Relaxed structures: Pnma InSbS3(001) on F-43m InSb(111)A

4 cells of InSbS3(001) on 8 of InSb(111)A, with [100] along [10-1]; the film is strained by +4.5% and −0.9% in the plane and −1.4% along its normal. The learned potential PET-MAD placed the film on the substrate, for up to three pairs of terminations. DFT then relaxed up to 6 Å on each side of the interface, with the rest of the substrate held and the rest of the film rigid, and the same atoms of each slab alone.

The interface (72 In, 72 S and 72 Sb atoms), relaxed in r2SCAN+rVV10:
216
Lattice="9.2313 0 0 0 15.9891 0 0 0 56" pbc="T T F"
In 9.188 0.014 6.628
In 4.572 8.009 6.628
Sb 2.289 3.996 9.166
Sb 6.943 3.994 9.16
Sb 0.003 7.962 9.162
Sb 2.328 11.989 9.16
Sb 6.905 11.991 9.166
Sb 4.618 15.956 9.162
Sb 4.62 7.984 9.565
Sb 0.004 15.979 9.565
In 2.422 1.385 10.223
In 6.815 1.385 10.222
In 4.617 5.19 10.221
In 9.23 5.319 10.209
In 2.199 9.379 10.222
In 7.038 9.379 10.223
In 0.001 13.185 10.221
In 4.614 13.313 10.209
Sb 2.308 1.332 13.076
Sb 6.923 1.332 13.076
Sb 0 5.33 13.076
Sb 4.616 5.33 13.076
Sb 2.308 9.327 13.076
Sb 6.923 9.327 13.076
Sb 0 13.324 13.076
Sb 4.616 13.324 13.076
In 0 2.665 14.018
In 4.616 2.665 14.018
In 2.308 6.662 14.018
In 6.923 6.662 14.018
In 0 10.659 14.018
In 4.616 10.659 14.018
In 2.308 14.657 14.018
In 6.923 14.657 14.018
Sb 0 2.665 16.844
Sb 4.616 2.665 16.844
Sb 2.308 6.662 16.844
Sb 6.923 6.662 16.844
Sb 0 10.659 16.844
Sb 4.616 10.659 16.844
Sb 2.308 14.657 16.844
Sb 6.923 14.657 16.844
In 0 0 17.786
In 4.616 0 17.786
In 2.308 3.997 17.786
In 6.923 3.997 17.786
In 0 7.995 17.786
In 4.616 7.995 17.786
In 2.308 11.992 17.786
In 6.923 11.992 17.786
Sb 0 0 20.613
Sb 4.616 0 20.613
Sb 2.308 3.997 20.613
Sb 6.923 3.997 20.613
Sb 0 7.995 20.613
Sb 4.616 7.995 20.613
Sb 2.308 11.992 20.613
Sb 6.923 11.992 20.613
In 2.308 1.332 21.555
In 6.923 1.332 21.555
In 0 5.33 21.555
In 4.616 5.33 21.555
In 2.308 9.327 21.555
In 6.923 9.327 21.555
In 0 13.324 21.555
In 4.616 13.324 21.555
Sb 2.262 1.337 24.375
Sb 6.917 1.358 24.356
Sb 0.053 5.328 24.403
Sb 4.631 5.351 24.368
Sb 2.286 9.317 24.38
Sb 6.909 9.363 24.359
Sb 0.03 13.319 24.369
Sb 4.598 13.338 24.399
In 4.582 2.672 25.273
In 6.962 6.69 25.277
In 6.948 14.671 25.274
In 9.205 2.663 25.418
In 2.357 6.677 25.427
In 4.581 10.655 25.351
In 9.219 10.658 25.359
In 2.296 14.684 25.413
Sb 4.547 2.647 28.149
Sb 6.554 6.903 28.063
Sb 7.344 14.875 28.066
Sb 4.559 10.356 28.214
Sb 9.197 10.628 28.222
In 4.667 15.742 28.204
Sb 9.141 2.309 28.259
In 2.05 4.094 28.338
In 7.02 4.155 28.345
Sb 2.67 6.831 28.302
In 2.401 12.136 28.322
In 6.744 12.147 28.33
Sb 1.963 14.903 28.284
In 9.226 7.726 28.378
S 6.477 4.654 31.005
S 6.461 12.659 31.016
S 6.476 0.808 31.103
S 6.491 8.82 31.093
Sb 5.012 2.793 31.884
Sb 5.003 10.791 31.882
S 0.369 6.717 31.997
Sb 4.915 6.9 31.954
S 0.417 14.664 32.016
Sb 4.888 14.867 32.032
S 0.482 2.834 32.053
S 0.454 10.797 32.081
In 8.403 0.762 32.702
In 8.314 8.764 32.81
In 8.148 4.754 32.916
In 8.153 12.735 32.924
S 3.43 0.653 33.412
S 3.364 4.786 33.375
S 3.429 8.646 33.4
S 3.376 12.778 33.387
S 6.343 6.663 33.934
S 6.304 2.863 33.99
S 6.312 10.849 33.989
S 6.349 14.639 33.969
In 1.595 6.758 34.26
In 1.566 14.751 34.296
In 1.507 2.813 34.364
In 1.505 10.79 34.373
S 0.105 0.763 35.054
S 0.132 8.735 35.099
S 0.137 4.807 35.156
S 0.135 12.783 35.178
Sb 4.789 4.734 35.409
Sb 4.791 12.727 35.43
Sb 4.576 0.719 35.711
Sb 4.571 8.705 35.705
S 3.116 2.739 36.32
S 3.116 6.737 36.32
S 3.116 10.734 36.32
S 3.116 14.731 36.32
S 7.73 2.74 37.528
S 7.73 6.738 37.528
S 7.73 10.735 37.528
S 7.73 14.732 37.528
Sb 9.22 0.751 38.297
Sb 9.22 4.748 38.297
Sb 9.22 8.745 38.297
Sb 9.22 12.743 38.297
S 4.81 0.736 38.678
S 4.81 4.733 38.678
S 4.81 8.73 38.678
S 4.81 12.728 38.678
In 6.202 2.733 39.599
In 6.202 6.731 39.599
In 6.202 10.728 39.599
In 6.202 14.725 39.599
S 1.668 2.756 39.947
S 1.668 6.753 39.947
S 1.668 10.751 39.947
S 1.668 14.748 39.947
S 7.968 0.744 40.47
S 7.968 4.741 40.47
S 7.968 8.738 40.47
S 7.968 12.735 40.47
In 3.438 0.763 40.818
In 3.438 4.76 40.818
In 3.438 8.758 40.818
In 3.438 12.755 40.818
S 4.827 2.764 41.737
S 4.827 6.761 41.737
S 4.827 10.759 41.737
S 4.827 14.756 41.737
Sb 0.419 2.756 42.117
Sb 0.419 6.753 42.117
Sb 0.419 10.75 42.117
Sb 0.419 14.747 42.117
S 1.912 0.757 42.89
S 1.912 4.754 42.89
S 1.912 8.752 42.89
S 1.912 12.749 42.89
S 6.527 0.752 44.1
S 6.527 4.75 44.1
S 6.527 8.747 44.1
S 6.527 12.744 44.1
Sb 5.003 2.75 44.859
Sb 5.003 6.747 44.859
Sb 5.003 10.744 44.859
Sb 5.003 14.742 44.859
S 0.284 2.769 45.269
S 0.284 6.766 45.269
S 0.284 10.763 45.269
S 0.284 14.761 45.269
In 8.115 0.773 46.111
In 8.115 4.77 46.111
In 8.115 8.767 46.111
In 8.115 12.765 46.111
S 3.33 0.763 46.451
S 3.33 4.76 46.451
S 3.33 8.758 46.451
S 3.33 12.755 46.451
S 6.282 2.749 46.997
S 6.282 6.746 46.997
S 6.282 10.743 46.997
S 6.282 14.741 46.997
In 1.454 2.769 47.547
In 1.454 6.766 47.547
In 1.454 10.763 47.547
In 1.454 14.761 47.547
S 0.055 0.768 48.351
S 0.055 4.765 48.351
S 0.055 8.762 48.351
S 0.055 12.76 48.351
Sb 4.664 0.791 48.495
Sb 4.664 4.788 48.495
Sb 4.664 8.785 48.495
Sb 4.664 12.783 48.495
S 3.205 2.766 49.394
S 3.205 6.763 49.394
S 3.205 10.761 49.394
S 3.205 14.758 49.394

The strained slab of Pnma InSbS3(001) alone (24 In, 72 S and 24 Sb atoms), relaxed in r2SCAN+rVV10:
120
Lattice="9.2313 0 0 0 15.9891 0 0 0 32" pbc="T T F"
S 8.813 0.599 6.825
S 8.796 4.595 6.778
S 8.814 8.593 6.826
S 8.796 12.591 6.777
Sb 7.358 2.607 7.719
Sb 7.357 6.579 7.719
Sb 7.358 10.604 7.718
Sb 7.356 14.575 7.719
S 2.729 2.63 7.848
S 2.73 6.563 7.846
S 2.73 10.628 7.847
S 2.727 14.559 7.848
In 1.378 0.601 8.611
In 1.384 8.595 8.604
In 1.274 4.596 8.696
In 1.273 12.592 8.697
S 5.723 0.599 9.226
S 5.72 4.598 9.205
S 5.724 8.594 9.225
S 5.72 12.592 9.205
S 8.688 2.643 9.751
S 8.686 6.544 9.751
S 8.686 10.641 9.751
S 8.687 14.541 9.751
In 3.89 2.597 10.098
In 3.891 6.596 10.097
In 3.89 10.592 10.098
In 3.89 14.591 10.098
S 2.466 0.599 10.918
S 2.465 8.594 10.913
S 2.497 4.597 10.954
S 2.497 12.591 10.954
Sb 7.035 4.601 11.315
Sb 7.035 12.594 11.316
Sb 6.946 0.602 11.411
Sb 6.947 8.596 11.41
S 5.465 2.598 12.122
S 5.465 6.595 12.122
S 5.465 10.592 12.122
S 5.465 14.59 12.122
S 0.847 2.599 13.329
S 0.847 6.596 13.329
S 0.847 10.593 13.329
S 0.847 14.591 13.329
Sb 2.338 0.609 14.099
Sb 2.338 4.607 14.099
Sb 2.338 8.604 14.099
Sb 2.338 12.601 14.099
S 7.159 0.594 14.48
S 7.159 4.592 14.48
S 7.159 8.589 14.48
S 7.159 12.586 14.48
In 8.55 2.592 15.4
In 8.55 6.589 15.4
In 8.55 10.586 15.4
In 8.55 14.584 15.4
S 4.017 2.615 15.749
S 4.017 6.612 15.749
S 4.017 10.609 15.749
S 4.017 14.607 15.749
S 1.085 0.602 16.272
S 1.085 4.599 16.272
S 1.085 8.597 16.272
S 1.085 12.594 16.272
In 5.787 0.622 16.62
In 5.787 4.619 16.62
In 5.787 8.616 16.62
In 5.787 12.613 16.62
S 7.175 2.623 17.539
S 7.175 6.62 17.539
S 7.175 10.617 17.539
S 7.175 14.614 17.539
Sb 2.767 2.614 17.919
Sb 2.767 6.611 17.919
Sb 2.767 10.608 17.919
Sb 2.767 14.606 17.919
S 4.26 0.616 18.692
S 4.26 4.613 18.692
S 4.26 8.61 18.692
S 4.26 12.608 18.692
S 8.875 0.611 19.902
S 8.875 4.608 19.902
S 8.875 8.605 19.902
S 8.875 12.602 19.902
Sb 7.351 2.608 20.661
Sb 7.351 6.606 20.661
Sb 7.351 10.603 20.661
Sb 7.351 14.6 20.661
S 2.633 2.627 21.071
S 2.633 6.625 21.071
S 2.633 10.622 21.071
S 2.633 14.619 21.071
In 1.232 0.631 21.913
In 1.232 4.628 21.913
In 1.232 8.626 21.913
In 1.232 12.623 21.913
S 5.679 0.622 22.253
S 5.679 4.619 22.253
S 5.679 8.616 22.253
S 5.679 12.613 22.253
S 8.63 2.607 22.799
S 8.63 6.604 22.799
S 8.63 10.602 22.799
S 8.63 14.599 22.799
In 3.803 2.627 23.349
In 3.803 6.625 23.349
In 3.803 10.622 23.349
In 3.803 14.619 23.349
S 2.404 0.626 24.153
S 2.404 4.623 24.153
S 2.404 8.621 24.153
S 2.404 12.618 24.153
Sb 7.012 0.649 24.297
Sb 7.012 4.647 24.297
Sb 7.012 8.644 24.297
Sb 7.012 12.641 24.297
S 5.553 2.624 25.195
S 5.553 6.622 25.195
S 5.553 10.619 25.195
S 5.553 14.616 25.195

The interface (72 In, 72 S and 72 Sb atoms), relaxed in r2SCAN+rVV10:
216
Lattice="9.2313 0 0 0 15.9891 0 0 0 56" pbc="T T F"
Sb 4.703 0.044 7.466
Sb 9.156 0.042 7.47
Sb 6.927 3.902 7.467
Sb 0.087 8.039 7.466
Sb 4.541 8.036 7.47
Sb 2.311 11.896 7.467
In 2.316 0.722 8.757
In 6.93 1.331 8.763
In 5.146 5.63 8.759
In 8.716 5.628 8.753
In 6.932 8.716 8.757
In 2.314 9.326 8.763
In 0.531 13.624 8.759
In 4.101 13.623 8.753
Sb 2.31 1.347 11.513
Sb 0.013 5.321 11.514
Sb 4.603 5.32 11.514
Sb 6.925 9.342 11.513
Sb 4.629 13.315 11.514
Sb 9.219 13.315 11.514
Sb 6.924 1.331 11.577
Sb 2.308 9.325 11.577
In 0 2.665 12.472
In 4.616 2.665 12.472
In 2.308 6.662 12.472
In 6.923 6.662 12.472
In 0 10.659 12.472
In 4.616 10.659 12.472
In 2.308 14.657 12.472
In 6.923 14.657 12.472
Sb 0 2.665 15.298
Sb 4.616 2.665 15.298
Sb 2.308 6.662 15.298
Sb 6.923 6.662 15.298
Sb 0 10.659 15.298
Sb 4.616 10.659 15.298
Sb 2.308 14.657 15.298
Sb 6.923 14.657 15.298
In 0 0 16.24
In 4.616 0 16.24
In 2.308 3.997 16.24
In 6.923 3.997 16.24
In 0 7.995 16.24
In 4.616 7.995 16.24
In 2.308 11.992 16.24
In 6.923 11.992 16.24
Sb 0 0 19.067
Sb 4.616 0 19.067
Sb 2.308 3.997 19.067
Sb 6.923 3.997 19.067
Sb 0 7.995 19.067
Sb 4.616 7.995 19.067
Sb 2.308 11.992 19.067
Sb 6.923 11.992 19.067
In 2.308 1.332 20.009
In 6.923 1.332 20.009
In 0 5.33 20.009
In 4.616 5.33 20.009
In 2.308 9.327 20.009
In 6.923 9.327 20.009
In 0 13.324 20.009
In 4.616 13.324 20.009
Sb 2.308 1.332 22.835
Sb 6.923 1.332 22.835
Sb 0 5.33 22.835
Sb 4.616 5.33 22.835
Sb 2.308 9.327 22.835
Sb 6.923 9.327 22.835
Sb 0 13.324 22.835
Sb 4.616 13.324 22.835
In 4.625 2.652 23.658
In 9.23 2.659 23.745
In 2.292 14.663 23.718
In 2.301 6.674 23.769
In 6.926 6.656 23.819
In 0.025 10.672 23.806
In 4.625 10.674 23.838
In 6.913 14.651 23.864
Sb 4.761 2.495 26.421
Sb 1.782 14.77 26.463
Sb 9.145 2.844 26.563
Sb 2.212 6.852 26.642
Sb 6.887 6.497 26.722
Sb 0.467 10.77 26.656
Sb 4.949 10.873 26.74
Sb 6.303 14.737 26.686
In 4.656 8.141 27.054
In 2.706 4.198 27.24
In 8.649 0.144 27.278
In 7.47 12.291 27.353
In 9.036 8.166 27.491
In 2.739 12.413 27.754
In 6.782 3.797 27.936
In 3.385 0.518 27.998
Sb 1.611 2.494 29.072
Sb 4.326 14.253 29.48
S 8.498 12.622 29.925
S 8.58 0.588 29.994
S 8.762 8.517 30.03
S 8.809 4.709 30.227
Sb 7.116 2.919 30.776
Sb 7.299 6.662 31.073
S 2.676 10.668 31.097
Sb 7.125 10.816 31.09
Sb 7.16 14.728 31.099
S 2.639 6.555 31.253
S 2.563 14.623 31.288
S 2.555 2.599 31.473
In 1.314 8.627 31.974
In 1.17 12.533 32.13
In 0.923 0.762 32.413
In 1.062 4.66 32.374
S 5.647 0.495 32.619
S 5.687 4.592 32.578
S 5.72 8.63 32.643
S 5.773 12.493 32.617
S 8.748 10.605 32.905
S 8.823 14.579 33.029
S 8.66 6.713 33.104
S 8.676 2.674 33.22
In 3.904 6.678 33.447
In 3.935 10.608 33.394
In 3.844 14.675 33.539
In 3.888 2.654 33.608
S 2.483 8.676 34.267
S 2.559 12.594 34.301
S 2.506 0.63 34.447
S 2.563 4.685 34.436
Sb 6.893 0.583 34.848
Sb 6.919 4.582 34.83
Sb 6.9 8.586 34.921
Sb 6.907 12.566 35.004
S 5.451 2.601 35.562
S 5.451 6.598 35.562
S 5.451 10.596 35.562
S 5.451 14.593 35.562
S 0.833 2.602 36.769
S 0.833 6.599 36.769
S 0.833 10.597 36.769
S 0.833 14.594 36.769
Sb 2.324 0.613 37.538
Sb 2.324 4.61 37.538
Sb 2.324 8.607 37.538
Sb 2.324 12.604 37.538
S 7.145 0.598 37.92
S 7.145 4.595 37.92
S 7.145 8.592 37.92
S 7.145 12.589 37.92
In 8.537 2.595 38.84
In 8.537 6.592 38.84
In 8.537 10.589 38.84
In 8.537 14.587 38.84
S 4.003 2.618 39.188
S 4.003 6.615 39.188
S 4.003 10.612 39.188
S 4.003 14.61 39.188
S 1.072 0.605 39.712
S 1.072 4.602 39.712
S 1.072 8.6 39.712
S 1.072 12.597 39.712
In 5.773 0.625 40.059
In 5.773 4.622 40.059
In 5.773 8.619 40.059
In 5.773 12.617 40.059
S 7.162 2.626 40.978
S 7.162 6.623 40.978
S 7.162 10.62 40.978
S 7.162 14.617 40.978
Sb 2.753 2.617 41.358
Sb 2.753 6.614 41.358
Sb 2.753 10.612 41.358
Sb 2.753 14.609 41.358
S 4.247 0.619 42.131
S 4.247 4.616 42.131
S 4.247 8.613 42.131
S 4.247 12.611 42.131
S 8.862 0.614 43.342
S 8.862 4.611 43.342
S 8.862 8.608 43.342
S 8.862 12.606 43.342
Sb 7.338 2.611 44.1
Sb 7.338 6.609 44.1
Sb 7.338 10.606 44.1
Sb 7.338 14.603 44.1
S 2.619 2.63 44.51
S 2.619 6.628 44.51
S 2.619 10.625 44.51
S 2.619 14.622 44.51
In 1.218 0.634 45.352
In 1.218 4.632 45.352
In 1.218 8.629 45.352
In 1.218 12.626 45.352
S 5.665 0.625 45.692
S 5.665 4.622 45.692
S 5.665 8.619 45.692
S 5.665 12.617 45.692
S 8.617 2.61 46.238
S 8.617 6.608 46.238
S 8.617 10.605 46.238
S 8.617 14.602 46.238
In 3.789 2.63 46.788
In 3.789 6.628 46.788
In 3.789 10.625 46.788
In 3.789 14.622 46.788
S 2.39 0.629 47.593
S 2.39 4.627 47.593
S 2.39 8.624 47.593
S 2.39 12.621 47.593
Sb 6.999 0.653 47.736
Sb 6.999 4.65 47.736
Sb 6.999 8.647 47.736
Sb 6.999 12.644 47.736
S 5.54 2.628 48.635
S 5.54 6.625 48.635
S 5.54 10.622 48.635
S 5.54 14.619 48.635
